Relaxed structures from a DFT study of interstitial Cl in amorphous In-Ga oxide (In:Ga = 1:2)

They can include metastable forms and reference structures, such as a clean host or a free molecule. Learned potentials proposed many of the starting structures, and made any amorphous part.

A periodic cell (ClGa48In24O108, charge -1), relaxed in r2SCAN:
181
Lattice="13.0356 0 0 0 13.0356 0 0 0 13.0356" pbc="T T T"
Ga 10.897 0.331 0.062
O 1.132 6.375 0.141
O 3.794 2.803 0.158
O 6.466 4.636 0.236
O 11.442 2.064 0.419
O 6.164 8.602 0.406
O 4.335 10.834 0.397
Ga 13.015 3.066 0.573
O 3.952 5.682 0.646
O 8.837 8.268 0.696
Ga 9.972 9.809 0.82
In 2.819 1.058 0.956
Ga 4.794 4.089 0.984
O 3.314 8.464 1.001
Ga 7.982 4.068 1.21
In 2.374 10.4 1.259
In 5.686 12.161 1.296
O 7.268 2.329 1.388
O 0.518 9.337 1.418
In 10.36 6.844 1.52
O 10.966 12.522 1.688
O 0.959 3.945 1.836
O 1.534 12.483 1.75
Ga 0.951 5.831 1.875
O 9.13 5.228 2.033
In 7.39 9.206 2.033
O 10.947 8.778 2.114
O 8.969 10.665 2.103
In 4.186 7.062 2.217
O 4.385 0.362 2.311
O 12.246 6.134 2.333
O 7.582 12.989 2.498
Ga 9.37 12.378 2.682
O 4.759 3.77 2.78
O 6.106 10.726 2.775
In 12.786 12.807 2.821
O 2.264 1.781 2.947
Ga 12.512 9.207 2.942
O 12.497 1.816 3.025
O 5.954 6.17 3.022
O 2.351 6.255 3
Ga 7.748 1.827 3.144
O 2.981 10.657 3.266
O 9.586 1.559 3.433
O 7.547 3.765 3.422
Ga 0.93 3.002 3.462
In 2.812 12.68 3.594
O 4.867 8.363 3.708
O 12.58 10.909 3.696
Ga 4.611 10.114 3.777
O 7.806 8.338 3.868
Ga 8.829 5.133 3.958
O 10.013 6.696 4.018
Ga 11.095 2.538 4.096
Ga 5.941 4.609 4.089
In 3.882 2.472 4.164
O 12.953 8.088 4.335
O 12.57 3.913 4.424
In 12.043 6.138 4.422
In 6.932 12.001 4.383
Ga 6.298 7.376 4.462
O 9.347 12.189 4.528
Ga 2.677 5.581 4.705
O 7.206 1.013 4.82
O 2.216 3.753 4.756
O 10.014 3.97 4.829
O 0.986 12.838 4.772
Ga 9.363 8.231 4.869
O 7.362 5.802 5.17
O 5.156 11.092 5.227
O 3.543 0.688 5.25
O 5.395 3.304 5.324
O 4.337 5.976 5.308
Ga 0.403 11.16 5.326
O 10.504 9.59 5.403
Ga 9.217 0.823 5.539
O 11.056 1.332 5.593
O 1.136 6.115 5.586
O 1.619 9.868 5.743
O 7.645 10.507 5.679
Ga 1.056 8.016 5.879
Ga 9.392 10.974 6.075
O 5.989 8.135 6.228
Ga 1.943 0.797 6.298
In 0.363 4.204 6.357
O 11.633 5.625 6.426
O 0.604 2.022 6.55
In 6.491 2.089 6.57
O 8.607 2.323 6.57
O 9.047 7.569 6.602
O 2.912 7.995 6.613
Ga 6.08 10.01 6.592
Ga 9.826 3.687 6.694
O 12.362 11.223 6.812
Ga 4.52 7.074 6.907
O 9.247 12.61 7.006
Ga 7.568 6.322 7.073
Ga 12.003 1.434 7.161
O 12.73 8.222 7.209
Ga 11.503 9.616 7.248
Ga 2.822 9.797 7.186
O 2.085 12.184 7.225
O 6.174 0.139 7.363
Ga 10.391 6.486 7.413
O 9.032 5.143 7.494
O 3.189 1.591 7.579
O 5.823 5.819 7.64
O 4.498 10.544 7.621
O 11.386 3.159 7.677
In 4.155 12.737 7.685
O 9.783 10.042 7.837
O 0.976 4.495 8.25
O 7.067 10.282 8.29
O 6.028 2.862 8.456
In 7.838 12.501 8.516
Ga 8.47 9.04 8.649
In 0.551 11.498 8.598
O 12.135 0.41 8.683
O 3.562 4.451 8.739
O 7.6 7.404 8.73
O 4.551 8.057 8.736
O 1.969 9.782 8.83
Ga 2.938 2.683 8.952
Ga 5.442 4.609 9.012
O 10.857 7.254 9.001
O 12.162 9.982 9.243
O 8.629 1.41 9.293
O 1.924 7.177 9.304
In 12.959 7.849 9.331
In 12.468 3.851 9.507
Ga 2.065 5.387 9.485
Ga 7.382 2.648 9.742
Ga 5.996 7.46 9.723
In 5.433 10.599 9.703
O 4.182 12.386 9.754
Ga 3.071 8.532 9.877
In 10.45 0.686 9.968
O 1.334 2.641 10.046
O 7.212 4.43 10.043
O 9.359 11.922 10.144
Cl 9.974 4.518 10.174
O 1.386 12.436 10.22
O 12.951 5.73 10.293
O 6.745 12.196 10.316
O 9.159 8.939 10.429
O 3.912 2.325 10.488
O 5.323 5.921 10.514
In 10.668 10.395 10.61
O 11.576 2.35 10.737
In 9.748 6.93 10.776
O 6.273 8.957 10.808
In 0.35 0.988 10.948
O 3.778 10.073 10.909
In 5.102 0.663 11.14
Ga 2.724 11.63 11.237
O 6.669 2.065 11.337
O 2.465 4.866 11.277
O 12.986 8.142 11.444
O 3.567 7.736 11.533
Ga 6.748 5.33 11.581
O 7.851 6.805 11.639
O 11.735 12.809 11.555
Ga 2.69 3.058 11.679
Ga 8.02 12.028 11.684
Ga 12.656 6.261 12.051
O 3.386 0.049 12.243
Ga 10.691 3.338 12.197
Ga 7.603 8.672 12.16
O 9.157 0.446 12.403
Ga 2.839 6.33 12.393
O 1.496 10.648 12.351
O 10.897 6.708 12.502
O 8.36 10.44 12.496
O 12.186 4.379 12.606
O 11.293 10.156 12.587
O 1.252 2.043 12.671
O 8.94 3.311 12.732
Ga 4.473 9.092 12.66
Ga 0.058 9.517 12.655
O 6.624 12.991 12.739
Ga 7.737 1.637 12.786

A periodic cell (ClGa48In24O108, charge -1), relaxed in HSE06:
181
Lattice="13.0356 0 0 0 13.0356 0 0 0 13.0356" pbc="T T T"
Ga 10.9 0.351 0.073
O 1.133 6.36 0.142
O 3.782 2.813 0.159
O 6.471 4.624 0.226
O 11.449 2.08 0.424
O 6.168 8.643 0.383
O 4.305 10.831 0.406
Ga 13.024 3.074 0.541
O 3.956 5.686 0.653
O 8.829 8.258 0.694
Ga 9.97 9.786 0.789
In 2.814 1.062 0.95
Ga 4.795 4.091 0.981
O 3.314 8.47 1.031
Ga 7.997 4.061 1.192
In 2.361 10.403 1.277
In 5.659 12.151 1.283
O 7.311 2.32 1.393
O 0.511 9.353 1.421
In 10.358 6.839 1.519
O 10.963 12.555 1.705
O 0.926 3.938 1.836
O 1.522 12.498 1.759
Ga 0.938 5.821 1.874
O 9.126 5.228 2.027
In 7.395 9.205 2.022
O 10.957 8.77 2.087
O 8.975 10.647 2.073
In 4.155 7.053 2.238
O 4.368 0.35 2.284
O 12.243 6.14 2.341
O 7.605 12.984 2.506
Ga 9.371 12.34 2.681
O 4.783 3.742 2.768
O 6.116 10.732 2.754
In 12.785 12.806 2.836
O 2.267 1.799 2.93
Ga 12.504 9.212 2.944
O 2.336 6.239 3.002
O 5.918 6.16 3.038
O 12.493 1.8 3.077
Ga 7.761 1.817 3.156
O 2.998 10.688 3.262
O 7.562 3.76 3.423
O 9.581 1.571 3.513
Ga 0.917 2.998 3.461
In 2.807 12.704 3.585
O 4.877 8.374 3.683
O 12.586 10.911 3.704
Ga 4.621 10.123 3.76
O 7.803 8.33 3.85
Ga 8.838 5.128 3.957
O 10.013 6.695 4.007
Ga 11.103 2.542 4.139
Ga 5.961 4.589 4.072
In 3.863 2.501 4.167
O 12.949 8.093 4.336
O 12.569 3.921 4.435
In 12.04 6.151 4.422
In 6.939 11.998 4.371
Ga 6.292 7.377 4.452
O 9.355 12.176 4.523
O 2.207 3.759 4.74
Ga 2.658 5.584 4.715
O 7.188 0.998 4.817
O 0.995 12.832 4.777
O 10.016 3.981 4.853
Ga 9.356 8.222 4.864
O 3.522 0.721 5.229
O 7.363 5.805 5.159
O 5.171 11.093 5.208
O 5.401 3.299 5.311
O 4.307 5.983 5.321
Ga 0.413 11.16 5.333
O 10.49 9.583 5.406
Ga 9.223 0.82 5.523
O 11.056 1.343 5.636
O 1.122 6.12 5.587
O 7.639 10.504 5.661
O 1.623 9.868 5.754
Ga 1.045 8.021 5.889
Ga 9.378 10.965 6.072
O 5.97 8.145 6.208
Ga 1.947 0.804 6.302
In 0.334 4.223 6.368
O 11.641 5.655 6.419
O 0.612 2.035 6.561
In 6.483 2.08 6.562
O 8.593 2.309 6.567
O 9.052 7.547 6.584
O 2.898 7.989 6.625
Ga 6.077 10.017 6.579
Ga 9.807 3.669 6.706
O 12.383 11.214 6.826
Ga 4.515 7.078 6.895
O 9.211 12.599 6.99
Ga 7.573 6.315 7.061
Ga 12.017 1.456 7.184
O 12.735 8.236 7.225
Ga 2.831 9.782 7.192
O 2.087 12.2 7.238
Ga 11.503 9.622 7.252
O 6.154 0.159 7.394
Ga 10.386 6.478 7.414
O 9.031 5.137 7.495
O 3.197 1.582 7.588
O 5.826 5.832 7.64
O 4.497 10.552 7.611
O 11.388 3.183 7.683
In 4.146 12.735 7.718
O 9.779 10.029 7.828
O 0.966 4.509 8.253
O 7.063 10.294 8.275
O 6.046 2.876 8.443
In 7.834 12.519 8.516
In 0.573 11.477 8.605
O 12.132 0.429 8.7
O 7.598 7.417 8.699
O 4.542 8.057 8.733
Ga 8.457 9.053 8.653
O 3.568 4.443 8.751
O 1.986 9.783 8.835
Ga 2.946 2.679 8.954
Ga 5.454 4.613 9.004
O 10.864 7.233 9.003
O 8.637 1.407 9.306
O 1.915 7.178 9.335
In 12.952 7.842 9.338
O 12.164 9.984 9.25
In 12.467 3.865 9.515
Ga 2.07 5.386 9.479
Ga 7.375 2.637 9.745
Ga 6.002 7.463 9.691
In 5.443 10.596 9.702
O 4.199 12.375 9.771
Ga 3.079 8.527 9.887
In 10.456 0.689 9.98
O 1.334 2.639 10.031
O 7.199 4.41 10.061
O 9.38 11.927 10.146
Cl 9.968 4.527 10.18
O 1.383 12.418 10.233
O 12.942 5.732 10.297
O 6.763 12.182 10.313
O 9.178 8.927 10.409
O 3.905 2.303 10.492
O 5.341 5.932 10.498
In 10.662 10.385 10.599
O 11.574 2.367 10.73
In 9.759 6.929 10.779
O 6.306 8.957 10.763
In 0.353 0.99 10.919
O 3.794 10.068 10.913
In 5.102 0.651 11.148
O 6.674 2.027 11.335
O 2.468 4.863 11.271
Ga 2.729 11.62 11.256
O 12.984 8.143 11.448
Ga 6.751 5.342 11.577
O 7.86 6.809 11.628
O 3.562 7.739 11.553
O 11.744 12.851 11.569
Ga 2.694 3.055 11.673
Ga 8.033 12.02 11.68
Ga 12.656 6.268 12.05
Ga 7.597 8.672 12.143
Ga 10.694 3.341 12.191
O 3.396 0.045 12.251
O 9.158 0.434 12.415
Ga 2.84 6.318 12.394
O 1.507 10.638 12.365
O 10.898 6.713 12.505
O 8.387 10.423 12.466
O 1.256 2.047 12.649
O 12.182 4.386 12.596
O 11.296 10.159 12.569
O 8.947 3.3 12.722
Ga 4.451 9.093 12.682
Ga 0.058 9.521 12.654
O 6.627 12.964 12.746
Ga 7.739 1.618 12.79

A periodic cell (Ga48In24O108), relaxed in r2SCAN:
180
Lattice="13.0356 0 0 0 13.0356 0 0 0 13.0356" pbc="T T T"
O 3.947 2.734 0.113
O 1.125 6.463 0.103
Ga 10.85 0.72 0.192
O 4.325 10.918 0.165
O 6.421 4.693 0.349
O 6.285 8.759 0.374
O 11.287 2.458 0.606
O 8.939 8.291 0.55
Ga 13.015 3.122 0.657
O 3.825 5.608 0.734
Ga 10.04 9.857 0.728
O 3.434 8.46 0.89
In 2.876 1.067 1.019
Ga 4.783 4.071 1.055
In 2.417 10.366 1.191
In 5.736 12.146 1.207
In 10.344 6.804 1.336
O 7.161 2.347 1.429
Ga 7.882 4.136 1.418
O 0.568 9.298 1.4
O 1.556 12.463 1.731
O 10.963 12.663 1.671
Ga 0.943 5.883 1.84
O 0.986 4.004 1.902
O 11.026 8.708 1.937
In 7.487 9.203 2.011
O 9.067 5.369 2.116
O 9.065 10.642 2.075
O 12.189 6.098 2.249
In 4.16 7.053 2.231
O 4.407 0.274 2.281
O 7.597 12.964 2.449
O 6.131 10.716 2.708
Ga 9.39 12.376 2.659
In 12.81 12.781 2.795
O 4.728 3.759 2.859
Ga 12.525 9.145 2.898
O 2.307 1.772 3.001
O 12.533 1.802 3.029
O 5.95 6.166 3.028
O 2.284 6.347 3.032
Ga 7.71 1.806 3.137
O 3.014 10.631 3.193
O 7.538 3.796 3.428
O 9.555 1.563 3.455
Ga 0.954 2.999 3.488
O 12.515 10.864 3.647
In 2.837 12.646 3.605
O 4.865 8.362 3.689
Ga 4.644 10.113 3.73
O 7.826 8.333 3.86
Ga 8.839 5.182 4.014
Ga 11.104 2.528 4.077
Ga 5.905 4.638 4.148
O 10.027 6.706 4.187
In 3.87 2.486 4.289
O 12.933 8.038 4.32
In 6.931 11.991 4.341
O 12.57 3.907 4.429
In 12.034 6.092 4.384
Ga 6.296 7.394 4.449
O 9.323 12.168 4.505
Ga 2.637 5.601 4.71
O 7.167 1.006 4.81
O 2.203 3.766 4.797
O 10.015 3.961 4.822
O 0.991 12.758 4.757
Ga 9.328 8.232 4.948
O 7.366 5.816 5.191
O 5.151 11.09 5.193
O 3.535 0.66 5.288
O 4.318 5.978 5.267
Ga 0.322 11.107 5.284
O 5.411 3.324 5.416
Ga 9.218 0.821 5.482
O 10.467 9.597 5.46
O 11.053 1.323 5.575
O 1.129 6.094 5.67
O 1.544 9.833 5.727
O 7.624 10.497 5.662
Ga 1.017 7.992 5.911
Ga 9.348 10.981 6.095
O 5.977 8.141 6.21
Ga 1.919 0.724 6.306
In 0.322 4.162 6.401
O 11.642 5.575 6.42
O 0.578 1.956 6.497
In 6.55 2.126 6.632
O 8.636 2.297 6.555
O 2.91 8.028 6.627
Ga 6.059 10.01 6.587
Ga 9.86 3.656 6.684
O 9.002 7.587 6.715
O 12.334 11.206 6.816
Ga 4.514 7.087 6.89
O 9.219 12.615 6.977
Ga 7.545 6.239 7.102
Ga 11.978 1.397 7.159
O 12.625 8.16 7.222
Ga 2.789 9.868 7.15
O 2.115 12.112 7.242
Ga 11.456 9.61 7.258
Ga 10.396 6.436 7.383
O 6.155 0.264 7.513
O 9.04 5.089 7.525
O 5.778 5.76 7.526
O 3.087 1.568 7.649
O 4.498 10.559 7.638
O 11.408 3.151 7.681
In 4.141 12.764 7.787
O 9.754 10.028 7.918
O 1.05 4.161 8.324
O 7.052 10.18 8.265
O 6.379 3.153 8.531
Ga 8.418 8.917 8.582
In 0.506 11.445 8.592
In 7.936 12.641 8.569
O 12.102 0.439 8.705
O 3.435 4.477 8.684
Ga 5.247 4.572 8.836
O 7.589 7.238 8.818
O 4.59 7.858 8.77
O 1.952 9.739 8.79
Ga 2.638 2.742 8.921
O 10.783 6.983 9.074
O 8.721 1.473 9.326
O 12.119 9.905 9.261
O 1.832 7.188 9.378
In 12.842 7.814 9.359
Ga 1.931 5.389 9.525
In 12.46 3.678 9.623
In 5.527 10.611 9.707
Ga 7.734 2.917 9.798
Ga 3.106 8.476 9.794
Ga 5.991 7.315 9.897
O 4.272 12.395 9.868
In 10.576 0.89 10.115
O 1.201 2.513 10.234
O 12.971 5.65 10.17
O 9.532 12.064 10.234
O 1.425 12.243 10.199
O 6.868 12.188 10.294
O 3.811 2.39 10.404
O 8.287 4.559 10.449
O 5.614 5.522 10.409
O 9.074 8.775 10.415
In 9.349 6.513 10.506
In 10.517 10.275 10.55
O 10.854 2.96 10.677
O 6.228 8.938 10.834
O 3.806 9.977 10.804
In 5.081 0.853 11.133
Ga 2.819 11.514 11.232
In 0.842 0.748 11.33
O 6.708 2.363 11.29
O 2.462 4.886 11.292
O 3.777 7.592 11.437
O 12.661 8.014 11.517
O 7.63 6.83 11.645
O 11.883 0.336 11.748
Ga 2.736 3.115 11.742
Ga 6.946 5.1 11.665
Ga 8.126 12.161 11.675
Ga 12.643 6.146 11.967
O 3.071 0.163 12.125
Ga 7.7 8.721 12.076
Ga 10.594 3.831 12.341
O 10.614 5.966 12.27
O 1.525 10.496 12.287
O 12.473 4.327 12.439
Ga 2.863 6.367 12.414
O 8.48 10.527 12.415
O 9.13 0.614 12.471
Ga 4.601 9.082 12.547
O 11.349 10.255 12.501
O 6.548 0.124 12.643
Ga 0.031 9.451 12.647
Ga 7.705 1.828 12.785
O 1.336 2.127 12.885
O 8.861 3.506 12.92
